Relaxed structures: P42/mnm MgF2(110) on F-43m TbNiSb(110)

3 cells of MgF2(110) on 2 of TbNiSb(110), with [1-10] along [001]; the film is strained by −1.6% and −2.6% in the plane and +0.8% along its normal. The learned potential PET-MAD placed the film on the substrate, for up to three pairs of terminations. DFT then relaxed up to 6 Å on each side of the interface, with the rest of the substrate held and the rest of the film rigid, and the same atoms of each slab alone.

The interface (72 F, 36 Mg, 20 Ni, 20 Sb and 20 Tb atoms), relaxed in r2SCAN+rVV10:
168
Lattice="0 6.3159 0 -8.932 0 0 0 0 56" pbc="T T F"
Sb -6.699 0.065 7.393
Sb -2.233 0.065 7.393
Tb -6.702 3.202 7.454
Tb -2.236 3.202 7.454
Ni -4.47 1.513 7.645
Ni -0.004 1.513 7.645
Sb -4.468 3.17 9.678
Sb -0.002 3.17 9.678
Ni -6.699 4.714 9.695
Ni -2.233 4.714 9.695
Tb -4.466 6.309 9.702
Tb 0.001 6.309 9.702
Sb -6.699 0 11.927
Sb -2.233 0 11.927
Ni -4.466 1.579 11.927
Ni 0 1.579 11.927
Tb -6.699 3.158 11.927
Tb -2.233 3.158 11.927
Tb -4.466 0 14.16
Tb 0 0 14.16
Sb -4.466 3.158 14.16
Sb 0 3.158 14.16
Ni -6.699 4.737 14.16
Ni -2.233 4.737 14.16
Sb -6.699 0 16.393
Sb -2.233 0 16.393
Ni -4.466 1.579 16.393
Ni 0 1.579 16.393
Tb -6.699 3.158 16.393
Tb -2.233 3.158 16.393
Tb -4.466 0 18.626
Tb 0 0 18.626
Sb -4.466 3.158 18.626
Sb 0 3.158 18.626
Ni -6.699 4.737 18.626
Ni -2.233 4.737 18.626
Sb -6.699 0 20.859
Sb -2.233 0 20.859
Ni -4.466 1.579 20.859
Ni 0 1.579 20.859
Tb -6.699 3.158 20.859
Tb -2.233 3.158 20.859
Tb -4.466 0 23.089
Sb -4.467 3.158 23.09
Sb -0.001 3.162 23.083
Ni -6.695 4.744 23.076
Ni -2.239 4.744 23.075
Tb -0.001 6.312 23.094
Sb -6.667 0.022 25.331
Sb -2.269 0.023 25.333
Ni -4.468 1.531 25.345
Ni -0.002 1.552 25.277
Tb -6.701 3.157 25.316
Tb -2.233 3.158 25.315
Ni -6.689 4.657 27.312
Ni -2.248 4.659 27.311
Tb -0.002 6.257 27.434
Sb -0.002 3.168 27.616
Tb -4.473 0.027 27.663
Sb -4.466 3.202 27.661
F -5.876 0.094 29.594
F -3.101 0.093 29.599
F -0.022 0.079 29.644
Mg -0.024 3.199 30.69
F -7.43 1.976 30.806
F -1.548 1.976 30.801
Mg -5.96 3.224 30.813
Mg -3.021 3.222 30.802
F -7.447 4.46 30.756
F -1.532 4.459 30.753
Mg -7.435 0.061 30.866
Mg -1.542 0.06 30.867
F -4.49 4.48 30.899
Mg -4.49 0.074 31.001
F -4.491 1.978 31.008
F -6.012 0.047 32.206
F -2.967 0.047 32.206
F -0.023 0.066 32.159
F -0.024 3.241 32.767
F -5.993 3.264 32.819
F -2.989 3.264 32.816
Mg -0.025 0.091 34.138
F -7.47 1.341 34.137
F -4.491 1.336 34.122
F -1.511 1.341 34.138
Mg -7.479 3.249 34.114
Mg -4.49 3.248 34.122
Mg -1.504 3.249 34.112
F -4.49 5.158 34.145
Mg -5.986 0.086 34.17
Mg -2.995 0.086 34.169
F -7.476 5.155 34.158
F -1.506 5.155 34.157
F -5.98 3.251 35.441
F -3.002 3.251 35.441
F -0.025 3.251 35.441
F -5.98 0.091 36.117
F -3.002 0.091 36.117
F -0.025 0.091 36.117
Mg -7.468 0.092 37.413
Mg -4.491 0.092 37.413
Mg -1.514 0.092 37.413
F -7.468 2.002 37.415
F -4.491 2.002 37.415
F -1.514 2.002 37.415
Mg -5.979 3.25 37.413
Mg -3.002 3.25 37.413
Mg -0.025 3.25 37.413
F -7.468 4.499 37.412
F -4.491 4.499 37.412
F -1.513 4.499 37.412
F -5.98 0.093 38.71
F -3.002 0.093 38.71
F -0.025 0.093 38.71
F -5.98 3.249 39.386
F -3.002 3.249 39.386
F -0.025 3.249 39.386
Mg -5.979 0.092 40.683
Mg -3.002 0.092 40.683
Mg -0.025 0.092 40.683
F -7.468 1.341 40.681
F -4.491 1.341 40.681
F -1.513 1.341 40.681
Mg -7.468 3.25 40.683
Mg -4.491 3.25 40.683
Mg -1.514 3.25 40.683
F -7.468 5.16 40.684
F -4.491 5.16 40.684
F -1.514 5.16 40.684
F -5.98 3.251 41.979
F -3.002 3.251 41.979
F -0.025 3.251 41.979
F -5.98 0.091 42.656
F -3.002 0.091 42.656
F -0.025 0.091 42.656
Mg -7.468 0.094 43.916
Mg -4.491 0.094 43.916
Mg -1.514 0.094 43.916
F -7.469 1.998 43.962
F -4.492 1.998 43.962
F -1.514 1.998 43.962
Mg -5.98 3.25 44.01
Mg -3.003 3.25 44.01
Mg -0.026 3.25 44.01
F -7.469 4.505 43.974
F -4.492 4.505 43.974
F -1.514 4.505 43.974
F -5.98 0.1 45.227
F -3.003 0.1 45.227
F -0.025 0.1 45.227
F -5.98 3.241 45.993
F -3.002 3.241 45.993
F -0.025 3.241 45.993
Mg -5.979 0.092 47.129
Mg -3.001 0.092 47.129
Mg -0.024 0.092 47.129
F -7.468 5.202 47.348
F -4.49 5.202 47.348
F -1.513 5.202 47.348
F -7.467 1.294 47.373
F -4.49 1.294 47.373
F -1.513 1.294 47.373
Mg -7.467 3.249 47.417
Mg -4.49 3.249 47.417
Mg -1.512 3.249 47.417
F -5.979 3.264 48.586
F -3.001 3.264 48.586
F -0.024 3.264 48.586

The strained slab of P42/mnm MgF2(110) alone (72 F and 36 Mg atoms), relaxed in r2SCAN+rVV10:
108
Lattice="0 6.3159 0 -8.932 0 0 0 0 33.6" pbc="T T F"
F -5.984 0.189 7.262
F -3.007 0.191 7.263
F -0.029 0.188 7.262
Mg -7.473 0.097 8.412
Mg -4.495 0.096 8.413
Mg -1.518 0.097 8.413
F -7.472 4.449 8.387
F -4.495 4.448 8.385
F -1.519 4.449 8.386
F -7.473 2.043 8.605
F -4.495 2.042 8.608
F -1.517 2.043 8.607
Mg -5.984 3.258 8.706
Mg -3.006 3.258 8.706
Mg -0.029 3.26 8.706
F -5.984 0.022 9.85
F -3.006 0.023 9.85
F -0.029 0.023 9.85
F -5.984 3.318 10.616
F -3.007 3.317 10.616
F -0.029 3.318 10.616
Mg -5.984 0.106 11.83
Mg -3.007 0.106 11.83
Mg -0.029 0.106 11.83
F -7.473 1.368 11.842
F -4.495 1.368 11.842
F -1.518 1.368 11.842
Mg -7.473 3.276 11.926
Mg -4.495 3.276 11.925
Mg -1.518 3.276 11.926
F -7.473 5.179 11.912
F -4.495 5.179 11.912
F -1.518 5.179 11.912
F -5.984 3.265 13.191
F -3.007 3.265 13.191
F -0.029 3.265 13.191
F -5.984 0.105 13.867
F -3.006 0.105 13.867
F -0.029 0.105 13.867
Mg -7.473 0.106 15.163
Mg -4.495 0.106 15.163
Mg -1.518 0.106 15.163
F -7.473 2.016 15.164
F -4.495 2.016 15.164
F -1.518 2.016 15.164
Mg -5.984 3.264 15.163
Mg -3.006 3.264 15.163
Mg -0.029 3.264 15.163
F -7.472 4.513 15.162
F -4.495 4.513 15.162
F -1.518 4.513 15.162
F -5.984 0.107 16.46
F -3.007 0.107 16.46
F -0.029 0.107 16.46
F -5.984 3.263 17.136
F -3.006 3.263 17.136
F -0.029 3.263 17.136
Mg -5.984 0.106 18.433
Mg -3.006 0.106 18.433
Mg -0.029 0.106 18.433
F -7.472 1.355 18.431
F -4.495 1.355 18.431
F -1.518 1.355 18.431
Mg -7.473 3.264 18.433
Mg -4.495 3.264 18.433
Mg -1.518 3.264 18.433
F -7.473 5.174 18.434
F -4.495 5.174 18.434
F -1.518 5.174 18.434
F -5.984 3.265 19.729
F -3.007 3.265 19.729
F -0.029 3.265 19.729
F -5.984 0.105 20.405
F -3.006 0.105 20.405
F -0.029 0.105 20.405
Mg -7.473 0.108 21.665
Mg -4.495 0.108 21.665
Mg -1.518 0.108 21.665
F -7.473 2.012 21.712
F -4.496 2.012 21.712
F -1.519 2.012 21.712
F -7.473 4.519 21.723
F -4.496 4.519 21.723
F -1.518 4.519 21.723
Mg -5.985 3.264 21.759
Mg -3.007 3.264 21.759
Mg -0.03 3.264 21.759
F -5.984 0.114 22.977
F -3.007 0.114 22.977
F -0.029 0.114 22.977
F -5.984 3.255 23.742
F -3.006 3.255 23.742
F -0.029 3.255 23.742
Mg -5.983 0.106 24.878
Mg -3.006 0.106 24.878
Mg -0.028 0.106 24.878
F -7.472 1.308 25.123
F -4.494 1.308 25.123
F -1.517 1.308 25.123
F -7.472 5.216 25.097
F -4.495 5.216 25.097
F -1.517 5.216 25.097
Mg -7.471 3.263 25.167
Mg -4.494 3.263 25.167
Mg -1.517 3.263 25.167
F -5.983 3.278 26.335
F -3.006 3.278 26.335
F -0.028 3.278 26.335
